Relaxed structures from a DFT study of these cases:
- a Si dangling bond (backed by two Si and one Ge) with added F near the interface of SiO2 on Si0.75Ge0.25(110) strained to Si
- a Si dangling bond (backed by two Si and one Ge) near the interface of SiO2 on Si0.75Ge0.25(110) strained to Si

They can include metastable forms and reference structures, such as a clean host or a free molecule. Learned potentials proposed many of the starting structures, and made any amorphous part.

A periodic cell (FGe24H5O73Si128), relaxed in r2SCAN:
231
Lattice="10.8886 0 0 0 11.5491 0 -0.1192 0.8476 31.2664" pbc="T T T"
Si 1.525 4.1 0.524
Si 1.473 0.319 0.619
Si 7.936 2.152 0.618
Si 7.986 6.086 0.633
Si 2.862 6.054 0.653
Si 1.454 7.905 0.665
Si 2.718 9.885 0.705
Si 6.639 0.201 0.827
Si 2.892 2.187 0.763
Si 6.718 8.036 0.843
Si 8.085 9.928 0.801
Si 6.716 4.139 0.884
Si 0.033 4.119 2.441
Si -0.004 0.302 2.508
Si 9.494 2.208 2.45
Si 9.509 6.024 2.467
Ge 0.017 7.958 2.582
Si 9.538 9.925 2.623
Si 4.037 6.047 2.688
Si 3.992 9.905 2.686
Si 5.353 0.248 2.761
Si 4.044 2.178 2.777
Ge 5.406 4.117 2.831
Ge 5.4 7.994 2.792
Si 1.24 0.271 4.538
Si 8.164 2.193 4.462
Si 1.29 4.158 4.48
Si 8.205 6.043 4.492
Si 6.783 0.29 4.604
Ge 2.617 2.197 4.64
Si 2.675 6.044 4.585
Si 1.308 7.943 4.61
Ge 2.65 9.903 4.63
Ge 8.181 9.904 4.599
Si 6.864 4.128 4.672
Si 6.826 7.944 4.669
Si 10.854 0.243 6.505
Ge 9.47 2.169 6.475
Ge -0.016 4.149 6.486
Si 4.081 6.041 6.494
Si 9.501 6.087 6.463
Si -0.022 7.979 6.547
Si 5.46 0.258 6.551
Ge 4.077 2.207 6.587
Si 5.471 4.143 6.56
Si 5.435 7.969 6.566
Si 4.085 9.899 6.557
Si 9.514 9.889 6.574
Ge 8.127 6.061 8.42
Ge 1.346 0.266 8.467
Si 6.793 0.265 8.482
Si 2.703 2.22 8.527
Si 8.128 2.189 8.463
Si 1.336 4.106 8.474
Si 6.777 4.101 8.494
Ge 2.718 6.049 8.465
Si 1.339 7.995 8.474
Si 6.75 8.004 8.52
Si 2.74 9.874 8.496
Si 8.148 9.897 8.492
Si 9.491 2.187 10.389
Si -0.01 4.086 10.404
Si 4.077 6.084 10.423
Ge 9.545 6.062 10.397
Si 0.019 8.019 10.429
Si 9.514 9.899 10.41
Si -0.033 11.819 10.434
Ge 5.408 11.815 10.439
Si 4.013 2.201 10.462
Ge 5.418 4.124 10.458
Si 5.431 7.986 10.474
Si 4.038 9.863 10.464
Si 8.135 2.192 12.318
Si 1.32 4.101 12.348
Ge 2.679 6.064 12.348
Si 2.681 2.187 12.392
Si 6.784 4.094 12.412
Ge 8.137 6.053 12.384
Si 1.31 8.02 12.405
Si 6.746 7.992 12.431
Si 2.71 9.9 12.414
Ge 8.164 9.899 12.383
Si 1.346 11.805 12.355
Si 6.778 11.834 12.396
Si 4.058 2.172 14.302
Ge 9.522 2.218 14.251
Si 5.428 4.074 14.331
Si 0.011 4.152 14.295
Ge 4.101 6.067 14.328
Si 9.531 6.064 14.309
Ge 0.018 11.782 14.345
Si 5.421 11.826 14.319
Si -0.026 7.981 14.353
Si 5.428 8.033 14.39
Si 4.034 9.92 14.386
Si 9.488 9.866 14.373
Si 1.457 4.1 16.155
Ge 8.082 6.054 16.202
Si 2.779 2.169 16.26
Ge 8.204 2.195 16.271
Si 6.741 4.093 16.269
Si 2.73 6.036 16.263
Si 8.082 9.911 16.26
Si 1.355 11.849 16.334
Si 6.758 11.829 16.252
Ge 1.307 7.974 16.363
Si 6.696 8.02 16.384
Si 2.713 9.923 16.375
Si 0.192 4.197 18.075
Si 9.519 5.942 18.062
Si 4.112 2.18 18.214
Si 9.668 2.328 18.183
Si 5.441 4.11 18.238
Si 4.035 5.994 18.203
Si 9.413 9.973 18.171
Si 5.455 11.799 18.21
Si 10.667 7.977 18.254
Si -0.031 11.814 18.261
Si 5.295 7.947 18.362
Si 4.007 9.974 18.378
H 3.187 2.167 19.388
O 8.626 2.753 19.391
O 8.602 5.505 19.369
O 1.049 4.342 19.494
O 6.439 11.741 19.532
O 6.383 4.109 19.6
O 3.097 6.005 19.556
O 8.531 10.113 19.563
O 0.861 11.586 19.627
O 6.112 7.677 19.79
O 3.132 10.271 19.757
Si 7.962 4.129 19.944
Si 1.915 5.349 20.432
Si 0.281 7.933 20.536
Si 7.428 10.87 20.465
Si 1.781 10.653 20.583
O 1.009 6.554 21.015
O 1.083 9.261 21.011
H 9.845 7.97 21.186
Si 6.121 8.194 21.319
O 6.651 9.723 21.302
O 8.262 4.125 21.506
O 8.087 11.907 21.514
O 2.522 4.529 21.67
O 1.987 11.477 21.946
O 4.639 8.215 21.991
O 7.004 7.217 22.285
O 3.119 2.12 22.588
O 4.974 4.002 22.586
Si 3.377 3.709 22.741
Si 7.711 0.845 23.011
O 6.618 2.026 23.023
Si 8.739 4.605 22.952
O 9.203 6.165 23.008
Si 2.107 0.994 23.153
O 9.987 3.725 23.448
Si 8.121 7.282 23.477
O 0.727 1.699 23.628
Si 6.099 3.43 23.618
Si 4.463 8.343 23.598
O 8.439 8.877 23.64
O 9.05 1.281 23.775
O 7.39 4.384 23.846
O 7.03 11.171 23.785
O 3.227 9.294 23.968
Si 10.23 2.297 24.175
O 4.135 6.873 24.215
O 5.844 8.923 24.233
O 2.946 4.079 24.268
Si 7.25 9.715 24.401
O 2.702 11.79 24.46
H 0.374 9.222 24.816
O 0.795 10.083 24.792
O 7.848 6.865 25.041
Si 2.392 10.275 24.953
O 5.347 3.289 25.057
Si 3.897 3.819 25.564
Si 3.624 6.719 25.75
O 10.144 2.545 25.782
O 2.021 6.989 25.842
O 7.625 9.919 25.961
O 10.309 7.178 26.126
O 9.098 4.899 26.331
O 4.006 5.252 26.32
Si 8.829 6.494 26.281
H 6.77 0.729 26.483
O 3.246 2.7 26.514
O 2.852 10.029 26.492
O 4.386 7.87 26.579
Si 9.476 3.45 26.947
Si 0.826 7.038 26.927
Si 6.801 10.901 26.972
O 5.31 10.333 27.095
Si 4.089 9.315 27.251
O 8.134 2.812 27.604
O 8.149 7.056 27.63
O 1.369 1.304 27.789
Si 2.651 2.27 27.94
O 0.909 5.735 27.853
O 1.033 8.286 27.921
O 10.482 3.584 28.213
O 7.472 10.845 28.445
O 9.857 12.02 28.542
O 2.183 3.608 28.733
O 9.69 9.416 28.702
O 3.752 1.457 28.81
Si 0.807 4.457 28.814
O 3.898 8.974 28.822
O 7.358 4.966 28.877
Si 7.441 3.369 28.962
Si 7.41 6.564 28.974
Si 0.531 12.122 28.959
O 5.929 2.826 29.052
O 5.921 7.2 29.05
Si 0.362 9.178 29.069
O 1.11 10.616 29.134
Si 8.932 10.797 29.086
Si 4.766 8.037 29.824
Si 4.811 2.028 29.89
O 8.298 2.944 30.287
O 8.3 6.965 30.285
O 0.646 1.331 30.39
O 0.561 4.884 30.356
O 0.462 8.523 30.542
O 3.722 7.067 30.596
O 5.555 0.872 30.745
O 8.87 10.892 30.695
H 3.542 10.754 30.83
O 3.989 2.964 30.916
F 5.533 5.096 30.934
O 5.519 9.012 30.87

A periodic cell (FGe24H5O73Si128), relaxed in HSE06:
231
Lattice="10.8886 0 0 0 11.5491 0 -0.1192 0.8476 31.2664" pbc="T T T"
Si 1.524 4.095 0.543
Si 7.935 2.158 0.649
Si 1.477 0.315 0.652
Si 2.859 6.053 0.668
Si 7.981 6.088 0.651
Si 1.454 7.904 0.685
Si 2.718 9.882 0.737
Si 2.891 2.185 0.789
Si 8.071 9.932 0.815
Si 6.631 0.209 0.853
Si 6.716 4.142 0.917
Si 6.711 8.036 0.86
Si -0.01 0.302 2.528
Si 9.493 2.209 2.474
Si 0.028 4.121 2.455
Si 9.505 6.023 2.483
Ge 0.011 7.957 2.598
Si 9.532 9.926 2.632
Si 4.03 6.048 2.704
Si 3.991 9.907 2.712
Si 5.349 0.249 2.785
Si 4.045 2.178 2.798
Ge 5.395 7.993 2.81
Ge 5.402 4.121 2.861
Si 8.161 2.193 4.478
Si 1.286 4.162 4.49
Si 8.205 6.044 4.505
Si 1.233 0.27 4.553
Si 6.782 0.292 4.621
Si 2.671 6.046 4.598
Si 1.304 7.943 4.626
Ge 8.179 9.905 4.611
Ge 2.61 2.198 4.654
Si 6.867 4.13 4.695
Si 6.826 7.943 4.684
Ge 2.646 9.905 4.651
Si 10.85 0.242 6.518
Ge 9.468 2.168 6.487
Ge -0.019 4.151 6.496
Si 4.081 6.042 6.502
Si 9.5 6.09 6.471
Si 5.459 0.258 6.564
Ge 4.076 2.208 6.597
Si 5.469 4.146 6.574
Si -0.025 7.981 6.559
Si 5.433 7.97 6.578
Si 4.086 9.899 6.572
Si 9.512 9.888 6.585
Ge 8.123 6.064 8.426
Ge 1.347 0.266 8.475
Si 6.793 0.266 8.49
Si 2.701 2.222 8.536
Si 8.125 2.19 8.472
Si 1.335 4.107 8.482
Si 6.775 4.102 8.503
Ge 2.717 6.051 8.471
Si 1.339 7.999 8.481
Si 6.747 8.008 8.528
Si 2.741 9.873 8.505
Si 8.145 9.898 8.499
Si 9.489 2.188 10.392
Si -0.011 4.085 10.408
Si 4.077 6.088 10.427
Ge 9.547 6.064 10.399
Si 0.019 8.024 10.432
Si 9.513 9.901 10.412
Si -0.036 11.82 10.437
Ge 5.405 11.815 10.444
Si 4.01 2.202 10.467
Ge 5.415 4.125 10.464
Si 5.431 7.988 10.48
Si 4.037 9.861 10.471
Si 8.134 2.194 12.317
Si 1.32 4.102 12.347
Ge 2.675 6.068 12.349
Si 2.677 2.187 12.392
Si 6.784 4.094 12.413
Ge 8.137 6.055 12.384
Si 1.308 8.025 12.405
Si 6.745 7.994 12.434
Si 2.709 9.902 12.416
Ge 8.163 9.9 12.385
Si 1.346 11.805 12.353
Si 6.777 11.837 12.399
Ge 9.525 2.219 14.245
Si 4.057 2.172 14.295
Si 5.424 4.073 14.323
Si 0.013 4.156 14.292
Ge 4.102 6.07 14.326
Si 9.535 6.066 14.304
Ge 0.019 11.78 14.341
Si 5.419 11.828 14.317
Si -0.025 7.983 14.35
Si 5.428 8.038 14.392
Si 4.033 9.923 14.383
Si 9.487 9.865 14.373
Si 1.463 4.101 16.146
Ge 8.078 6.059 16.19
Si 6.757 11.829 16.245
Si 2.782 2.17 16.25
Ge 8.204 2.196 16.263
Si 6.743 4.092 16.251
Si 2.73 6.038 16.261
Si 8.078 9.912 16.255
Si 1.36 11.851 16.324
Ge 1.305 7.975 16.36
Si 6.692 8.024 16.386
Si 2.712 9.925 16.367
Si 9.519 5.94 18.046
Si 0.196 4.201 18.063
Si 4.12 2.181 18.197
Si 9.675 2.332 18.168
Si 5.45 4.106 18.217
Si 4.042 5.987 18.196
Si 10.656 7.98 18.243
Si 9.411 9.982 18.163
Si -0.028 11.819 18.245
Si 5.454 11.797 18.2
Si 5.286 7.948 18.363
Si 4.001 9.978 18.369
O 8.606 5.498 19.349
H 3.198 2.175 19.37
O 8.645 2.753 19.383
O 1.049 4.347 19.48
O 6.431 11.731 19.523
O 6.397 4.098 19.571
O 3.116 5.973 19.551
O 8.537 10.135 19.555
O 0.861 11.595 19.61
O 3.128 10.288 19.743
O 6.095 7.684 19.793
Si 7.97 4.124 19.926
Si 1.918 5.344 20.42
Si 0.285 7.934 20.52
Si 7.426 10.874 20.457
Si 1.775 10.662 20.567
O 1.027 6.563 20.988
O 1.083 9.266 20.979
H 9.86 7.964 21.185
Si 6.122 8.197 21.321
O 6.661 9.72 21.29
O 8.261 4.128 21.487
O 8.069 11.913 21.511
O 2.503 4.527 21.67
O 1.958 11.476 21.938
O 4.647 8.225 22.001
O 7.004 7.224 22.287
O 3.076 2.117 22.576
O 4.948 3.976 22.576
Si 3.352 3.699 22.736
Si 8.717 4.6 22.94
Si 7.695 0.836 23.01
O 6.603 2.015 23.03
O 9.187 6.155 23.005
Si 2.073 0.99 23.146
O 9.951 3.712 23.449
Si 8.115 7.277 23.484
O 0.695 1.69 23.629
Si 6.077 3.42 23.608
Si 4.468 8.348 23.606
O 8.439 8.867 23.65
O 9.028 1.269 23.782
O 7.359 4.386 23.816
O 7.018 11.156 23.773
O 3.246 9.315 23.971
Si 10.202 2.289 24.179
O 4.112 6.886 24.219
O 5.853 8.906 24.244
O 2.933 4.067 24.264
Si 7.252 9.709 24.403
O 2.679 11.795 24.452
H 0.41 9.191 24.812
O 0.81 10.06 24.806
O 5.333 3.288 25.049
O 7.855 6.858 25.048
Si 2.402 10.281 24.957
Si 3.886 3.817 25.558
O 10.118 2.543 25.785
Si 3.61 6.721 25.753
O 2.009 6.985 25.862
O 7.63 9.933 25.955
O 10.303 7.158 26.154
O 9.077 4.891 26.344
O 3.997 5.252 26.305
Si 8.821 6.485 26.296
H 6.746 0.731 26.478
O 3.241 2.705 26.517
O 2.877 10.041 26.491
O 4.374 7.864 26.585
Si 9.471 3.449 26.959
Si 0.821 7.041 26.952
Si 6.806 10.905 26.971
O 5.33 10.312 27.115
Si 4.098 9.31 27.259
O 8.144 2.811 27.643
O 8.138 7.047 27.643
O 1.385 1.304 27.822
Si 2.661 2.279 27.949
O 0.918 5.756 27.896
O 1.021 8.3 27.929
O 10.497 3.597 28.204
O 7.495 10.867 28.432
O 9.877 12.025 28.574
O 2.19 3.618 28.733
O 9.695 9.427 28.735
O 3.772 1.479 28.812
Si 0.815 4.461 28.827
O 3.904 8.965 28.828
O 7.36 4.966 28.902
Si 7.451 3.373 28.996
Si 7.406 6.56 28.992
Si 0.549 12.121 28.988
O 5.943 2.831 29.094
O 5.917 7.191 29.069
Si 0.366 9.185 29.089
Si 8.938 10.809 29.102
O 1.12 10.615 29.158
Si 4.764 8.031 29.838
Si 4.812 2.039 29.914
O 8.305 2.961 30.324
O 8.289 6.962 30.305
O 0.663 1.321 30.421
O 0.569 4.863 30.374
O 3.716 7.073 30.614
O 0.475 8.527 30.558
O 8.841 10.903 30.706
O 5.544 0.885 30.776
O 3.973 2.962 30.932
O 5.518 9.002 30.884
H 3.544 10.752 30.865
F 5.53 5.093 30.975
